Relaxed structures from a DFT study of interstitial W in InAl7N8 (Cm)

They can include metastable forms and reference structures, such as a clean host or a free molecule. Learned potentials proposed many of the starting structures, and made any amorphous part.

A periodic cell (Al28In4N32W), relaxed in DD-RSH-CAM:
65
Lattice="-5.0701 6.3149 5.4776 5.0701 6.3149 -5.4776 -5.1002 6.3149 -5.4806" pbc="T T T"
Al -0.026 11.037 -8.283
Al -2.425 9.324 -7.839
N -0.62 9.418 -7.556
Al 2.514 9.457 -7.375
Al -2.523 12.574 -7.278
Al -2.647 15.743 -7.259
N -0.616 12.523 -7.233
W -4.216 9.682 -6.314
N -2.973 6.331 -5.473
In -5.078 6.556 -5.482
In -0.137 9.467 -5.524
N 2.163 9.406 -5.431
N -2.941 12.623 -5.436
Al -0.057 12.616 -5.439
N -3.178 15.77 -5.436
N -2.758 9.5 -5.172
N -5.693 14.209 -4.576
N -5.71 17.293 -4.559
Al -2.477 7.821 -4.452
Al -2.55 14.206 -4.534
N -0.565 7.749 -4.443
Al 2.214 7.694 -4.386
Al -2.441 11.15 -4.405
N -0.549 11.165 -4.405
N -6.064 11.026 -4.216
N -6.152 7.693 -4.119
N 1.923 4.752 -2.852
Al -0.06 4.893 -2.869
N -3.208 4.7 -2.755
Al -5.065 14.138 -2.823
N -3.244 7.863 -2.706
N -3.217 11.05 -2.676
N -3.184 14.196 -2.732
Al -5.163 7.819 -2.604
N 1.767 7.829 -2.566
Al -0.089 7.89 -2.642
Al -5.143 11.021 -2.645
Al -0.054 11.053 -2.623
N -0.657 3.226 -2.077
N -0.795 6.331 -1.97
Al -2.653 6.264 -1.854
N -5.81 9.429 -1.9
N -0.746 12.642 -1.939
Al -2.555 9.452 -1.847
N -0.66 9.469 -1.808
Al -7.584 12.587 -1.838
N -5.681 12.639 -1.814
Al -2.621 12.638 -1.816
N -3.217 6.266 -0.055
In 0.03 6.043 -0.037
N -2.948 9.427 -0.01
Al -0.022 9.445 0.019
In -5.051 9.454 0.046
Al -5.151 12.609 -0.018
N -3.244 12.562 -0.024
Al -0.988 3.004 0.578
Al -2.458 7.774 0.777
Al -2.476 11.056 0.831
Al -7.664 11.039 0.912
N -5.795 11.168 0.919
N -5.745 7.763 0.995
Al -2.777 4.814 1.057
N -3.089 7.683 2.526
Al -5.035 7.808 2.701
N -3.26 4.705 2.88

A periodic cell (Al28In4N32W, charge +4, net moment 2 μB), relaxed in DD-RSH-CAM:
65
Lattice="-5.0701 6.3149 5.4776 5.0701 6.3149 -5.4776 -5.1002 6.3149 -5.4806" pbc="T T T"
Al -0.241 11.229 -8.058
N -0.646 9.472 -7.506
Al -2.615 9.472 -7.292
Al -2.56 12.697 -7.273
Al -2.592 15.786 -7.318
N -0.642 12.742 -7.217
N -2.986 6.315 -5.466
N 1.95 6.339 -5.463
N -3.138 9.472 -5.461
In 0.021 9.471 -5.471
N 2.114 9.472 -5.455
In -5.08 12.632 -5.489
N -2.986 12.628 -5.466
Al 0.025 6.326 -5.415
Al -5.093 9.472 -5.416
N -2.923 15.787 -5.338
Al -2.537 7.895 -4.558
Al -2.537 11.048 -4.558
N -0.664 7.777 -4.502
Al 2.552 7.915 -4.503
N -5.75 7.986 -4.473
N -5.75 10.957 -4.473
N -0.664 11.166 -4.502
Al -2.332 14.057 -4.549
N -5.744 14.362 -4.434
N -5.744 17.211 -4.434
W -4.222 15.787 -3.881
N -3.228 4.664 -2.77
N -3.223 7.868 -2.763
Al -0.04 7.874 -2.754
N -3.223 11.075 -2.763
Al -0.04 11.069 -2.754
N -3.228 14.279 -2.77
Al 0.035 4.758 -2.672
N 1.958 4.774 -2.673
Al -5.118 7.931 -2.744
N 1.874 7.904 -2.696
Al -5.118 11.012 -2.744
Al -5.312 14.029 -2.58
N -0.724 6.314 -1.958
N -5.774 9.472 -1.95
Al -2.633 9.472 -2.029
N -0.724 12.629 -1.958
N -0.718 9.472 -1.949
N -0.533 3.157 -1.799
Al -2.597 6.338 -1.83
Al -7.63 12.561 -1.796
Al -2.597 12.605 -1.83
Al -2.401 3.157 -1.723
N -5.712 12.516 -1.74
Al -0.961 9.472 -0.165
N -3.12 6.289 0.015
In -5.041 9.472 -0.024
N -2.845 9.472 -0.028
In -10.15 12.626 -0.012
Al -5.045 6.302 0.062
Al -7.402 11.201 0.929
Al -2.518 4.714 0.974
N -5.579 7.781 1.041
Al -2.62 7.817 1.002
Al -2.62 11.127 1.002
N -5.579 11.162 1.041
N -3.196 4.725 2.782
Al -5.035 7.87 2.806
N -3.112 7.854 2.805

A periodic cell (Al28In4N32W, net moment 2 μB), relaxed in DD-RSH-CAM:
65
Lattice="-5.0701 6.3149 5.4776 5.0701 6.3149 -5.4776 -5.1002 6.3149 -5.4806" pbc="T T T"
Al -0.016 11.049 -8.273
Al -2.32 9.313 -7.977
N -0.555 9.413 -7.567
Al 2.42 9.449 -7.377
Al -2.544 12.557 -7.266
N -0.643 12.564 -7.298
Al -2.647 15.745 -7.265
W -3.912 9.725 -6.32
N -2.979 6.303 -5.459
In -5.082 6.433 -5.467
In -0.232 9.456 -5.502
In -5.033 12.355 -5.532
Al -0.088 12.646 -5.455
N 2.095 9.442 -5.45
N -2.909 12.652 -5.422
N -3.197 15.768 -5.438
N -2.695 9.468 -4.937
N -5.717 14.201 -4.56
Al -2.538 14.224 -4.523
N -5.767 17.263 -4.524
N -0.557 7.712 -4.432
Al -2.456 7.762 -4.398
Al 2.299 7.771 -4.428
Al -2.443 11.175 -4.351
N -0.547 11.195 -4.409
N -6.019 7.892 -4.337
N -6.077 11.035 -4.281
N -3.213 4.711 -2.768
N 1.863 4.68 -2.817
Al -5.054 14.105 -2.817
Al -0.14 4.798 -2.748
N -3.26 7.845 -2.677
Al -5.176 7.876 -2.698
Al -0.059 7.861 -2.656
Al -5.17 11.011 -2.685
N -3.19 14.175 -2.736
N 1.821 7.815 -2.608
N -3.235 11.071 -2.634
Al -0.048 11.055 -2.633
N -0.809 6.331 -1.957
N -0.754 3.15 -1.884
N -5.826 9.437 -1.912
Al -2.554 9.446 -1.866
N -0.74 12.635 -1.924
Al -2.668 6.268 -1.838
N -0.646 9.454 -1.818
Al -7.591 12.6 -1.826
N -5.687 12.62 -1.796
Al -2.62 12.638 -1.792
N -3.254 6.265 -0.058
In -5.053 9.447 0.02
N -2.95 9.42 -0.017
Al -0.044 9.426 0.022
Al -5.132 12.579 0.019
N -3.217 12.585 0.01
Al -0.998 3.162 0.225
Al -2.486 7.752 0.764
Al -2.537 11.045 0.842
Al -7.645 11.02 0.916
N -5.74 7.79 1.026
N -5.779 11.13 0.981
Al -2.809 4.812 1.055
N -3.109 7.701 2.531
Al -5.073 7.85 2.759
N -3.257 4.713 2.884

A periodic cell (Al28In4N32W, charge +3, net moment 3 μB), relaxed in DD-RSH-CAM:
65
Lattice="-5.0701 6.3149 5.4776 5.0701 6.3149 -5.4776 -5.1002 6.3149 -5.4806" pbc="T T T"
Al -0.183 11.238 -8.082
N -0.638 9.472 -7.523
Al -2.601 9.472 -7.304
Al -2.553 12.688 -7.275
Al -2.584 15.787 -7.297
N -0.637 12.737 -7.217
N -2.981 6.318 -5.466
N 1.942 6.346 -5.464
N -3.138 9.472 -5.468
In 0.017 9.472 -5.489
N 2.112 9.472 -5.465
In -5.078 12.634 -5.485
N -2.981 12.626 -5.466
Al 0.02 6.331 -5.415
Al -5.102 9.472 -5.428
N -2.847 15.786 -5.342
Al -2.538 7.898 -4.554
Al -2.538 11.045 -4.554
N -0.663 7.785 -4.498
Al 2.551 7.918 -4.509
N -5.748 7.993 -4.474
N -5.748 10.951 -4.474
N -0.664 11.158 -4.497
Al -2.341 14.066 -4.536
N -5.797 14.308 -4.418
N -5.797 17.264 -4.417
W -4.253 15.785 -3.952
N -3.215 4.699 -2.759
N -3.22 7.874 -2.759
N -3.22 11.069 -2.759
N -3.215 14.244 -2.759
Al 0.025 4.759 -2.667
N 1.938 4.772 -2.668
Al -5.115 7.931 -2.743
Al -0.038 7.88 -2.748
N 1.88 7.905 -2.695
Al -5.115 11.012 -2.743
Al -0.038 11.063 -2.748
Al -5.253 14.02 -2.605
N -0.72 6.321 -1.954
N -5.763 9.472 -1.953
Al -2.631 9.472 -2.007
N -0.72 12.622 -1.954
N -0.72 9.472 -1.936
Al -2.442 3.157 -1.763
N -0.555 3.157 -1.804
Al -2.598 6.329 -1.835
Al -7.623 12.571 -1.798
Al -2.598 12.613 -1.835
N -5.707 12.521 -1.74
Al -0.939 9.472 -0.132
N -3.128 6.282 0.014
In -5.059 9.472 -0.012
N -2.851 9.472 -0.023
In -10.149 12.624 -0.007
Al -5.05 6.297 0.062
Al -7.411 11.192 0.942
Al -2.519 4.71 0.968
N -5.579 7.769 1.045
Al -2.623 7.81 1.005
Al -2.623 11.133 1.005
N -5.579 11.174 1.046
N -3.19 4.723 2.783
Al -5.045 7.87 2.81
N -3.132 7.856 2.81

A periodic cell (Al28In4N32W, charge +1, atomic moments summing to 0.8 μB), relaxed in r2SCAN:
65
Lattice="-5.0701 6.3149 5.4776 5.0701 6.3149 -5.4776 -5.1002 6.3149 -5.4806" pbc="T T T"
Al -0.042 11.024 -8.235
N -0.671 9.473 -7.485
Al 2.432 9.473 -7.441
Al -2.574 9.473 -7.311
Al -2.566 12.576 -7.283
Al -2.619 15.788 -7.302
N -0.654 12.52 -7.224
In -5.077 6.347 -5.479
N -2.979 6.311 -5.468
N -2.691 9.473 -5.461
In -0.082 9.473 -5.492
N 2.206 9.473 -5.492
In -5.077 12.599 -5.479
N -2.979 12.635 -5.468
N -3.157 15.788 -5.46
Al -0.01 6.305 -5.418
Al -5.117 15.788 -5.442
Al -2.414 7.834 -4.56
Al -2.414 11.113 -4.56
Al 2.418 7.817 -4.47
Al -2.55 14.209 -4.546
N -5.757 14.309 -4.491
N -5.757 17.267 -4.491
N -0.545 7.753 -4.419
N -5.876 7.933 -4.401
N -5.876 11.013 -4.401
N -0.546 11.194 -4.419
W -4.28 9.473 -3.869
N -3.221 4.748 -2.754
Al -5.112 14.237 -2.757
N -3.221 14.198 -2.754
Al -0.039 4.74 -2.744
N 1.875 4.73 -2.723
N -3.19 7.863 -2.706
Al -0.012 7.865 -2.665
N 1.892 7.861 -2.655
N -3.19 11.083 -2.706
Al -0.012 11.081 -2.665
Al -5.229 7.711 -2.619
Al -5.229 11.235 -2.619
N -5.757 9.473 -2.028
N -0.725 3.158 -1.929
N -0.721 6.288 -1.947
N -0.721 12.658 -1.947
Al -2.601 6.3 -1.831
Al -2.484 9.473 -1.802
N -0.584 9.473 -1.806
Al -2.601 12.646 -1.831
Al -7.636 12.685 -1.805
N -5.724 12.741 -1.746
Al -0.857 3.158 -0.087
N -3.161 6.344 0.015
In -5.062 9.473 -0.024
N -2.964 9.473 0.003
N -3.161 12.602 0.015
Al -5.08 6.327 0.06
Al -2.53 7.909 0.949
Al -2.53 11.038 0.949
Al -7.62 11.053 0.931
Al -2.652 4.815 1.008
N -5.747 7.792 0.986
N -5.747 11.154 0.986
Al -5.109 7.892 2.734
N -3.178 4.771 2.822
N -3.195 7.902 2.755
